Relaxed point defects in Mo2Si (I4/mcm)

Each is one defect in a periodic cell, named by the atoms that it adds and removes. Nearby atoms may have rearranged, and its site needn't be the most stable one. Unless it was free, the lattice is the bulk crystal's, which may come from another functional.

One interstitial C atom (CMo64Si32), relaxed in r2SCAN with the lattice free:
97
Lattice="-11.8762 0.0192 0.0304 -5.9037 -5.9037 -9.8444 0.0881 -23.7028 -19.6887" pbc="T T T"
Mo -10.846 -27.574 -27.082
Mo -4.944 -27.562 -27.074
Si -14.744 -26.681 -25.849
Si -8.809 -26.645 -25.849
Mo -10.855 -25.728 -24.619
Mo -4.889 -25.721 -24.628
Mo -13.806 -24.637 -24.613
Mo -7.878 -24.616 -24.631
Si -11.782 -23.694 -23.385
Si -5.839 -23.698 -23.397
Mo -9.74 -24.613 -22.17
Mo -3.788 -24.635 -22.168
Mo -7.884 -22.756 -22.162
Mo -10.873 -21.631 -22.19
Mo -13.817 -22.744 -22.143
Mo -16.786 -21.638 -22.126
Si -11.806 -23.684 -20.922
Si -5.795 -23.681 -20.948
Si -14.754 -20.71 -20.897
Si -8.808 -20.668 -20.948
Mo -9.821 -22.637 -19.795
Mo -3.802 -22.766 -19.687
Mo -6.778 -21.651 -19.712
Mo -12.722 -21.638 -19.677
Mo -10.859 -19.762 -19.699
Mo -4.929 -19.802 -19.703
Mo -13.819 -18.676 -19.675
Mo -7.893 -18.674 -19.687
Si -8.838 -20.719 -18.465
Si -2.895 -20.724 -18.468
Si -5.851 -17.767 -18.468
Si -11.793 -17.739 -18.453
Mo -12.73 -19.783 -17.215
Mo -6.797 -19.815 -17.237
Mo -9.772 -18.714 -17.216
Mo -3.827 -18.699 -17.238
Mo -7.888 -16.868 -17.237
Mo -13.826 -16.804 -17.226
Mo -16.806 -15.707 -17.215
Mo -10.863 -15.707 -17.212
Si -11.804 -17.758 -15.985
Si -5.868 -17.778 -16.004
Si -8.803 -14.884 -15.953
Si -14.781 -14.781 -15.985
Mo -3.84 -16.847 -14.787
Mo -4.945 -13.858 -14.784
Mo -7.939 -12.78 -14.756
Mo -9.777 -16.859 -14.737
Mo -12.774 -15.751 -14.741
Mo -6.789 -15.752 -14.747
Mo -13.882 -12.754 -14.737
Mo -10.938 -13.915 -14.634
Si -2.922 -14.808 -13.552
Si -5.894 -11.835 -13.55
Si -8.842 -14.812 -13.508
Si -11.835 -11.819 -13.508
Mo -12.757 -13.859 -12.281
Mo -6.82 -13.861 -12.301
Mo -9.784 -12.761 -12.276
Mo -3.859 -12.757 -12.323
Mo -13.863 -10.891 -12.298
Mo -7.916 -10.893 -12.297
Mo -16.837 -9.781 -12.292
Mo -10.884 -9.797 -12.301
Si -11.829 -11.828 -11.053
Si -5.89 -11.817 -11.073
Si -14.803 -8.879 -11.077
Si -8.84 -8.868 -11.073
Mo -13.756 -6.894 -9.95
Mo -10.881 -7.932 -9.855
Mo -9.795 -10.892 -9.831
Mo -3.852 -10.913 -9.841
Mo -12.757 -9.795 -9.832
Mo -6.781 -9.758 -9.829
Mo -4.85 -7.827 -9.798
Mo -7.936 -6.829 -9.841
C -15.247 -6.329 -8.754
Si -8.859 -8.866 -8.608
Si -2.895 -8.917 -8.587
Si -11.838 -5.911 -8.621
Si -5.94 -5.872 -8.587
Mo -13.957 -5.039 -7.483
Mo -0.882 -8.009 -7.385
Mo -6.827 -7.937 -7.367
Mo -9.833 -6.846 -7.372
Mo -7.987 -4.962 -7.392
Mo -4.036 -7.013 -7.061
Si -11.896 -5.914 -6.16
Si -6.003 -5.877 -6.108
Mo -9.852 -4.975 -4.924
Mo -3.899 -5.012 -4.911
Mo -12.816 -3.898 -4.928
Mo -6.871 -3.862 -4.903
Si -8.909 -2.952 -3.696
Si -2.954 -2.968 -3.706
Mo -6.846 -2.043 -2.501
Mo -12.795 -2.015 -2.447
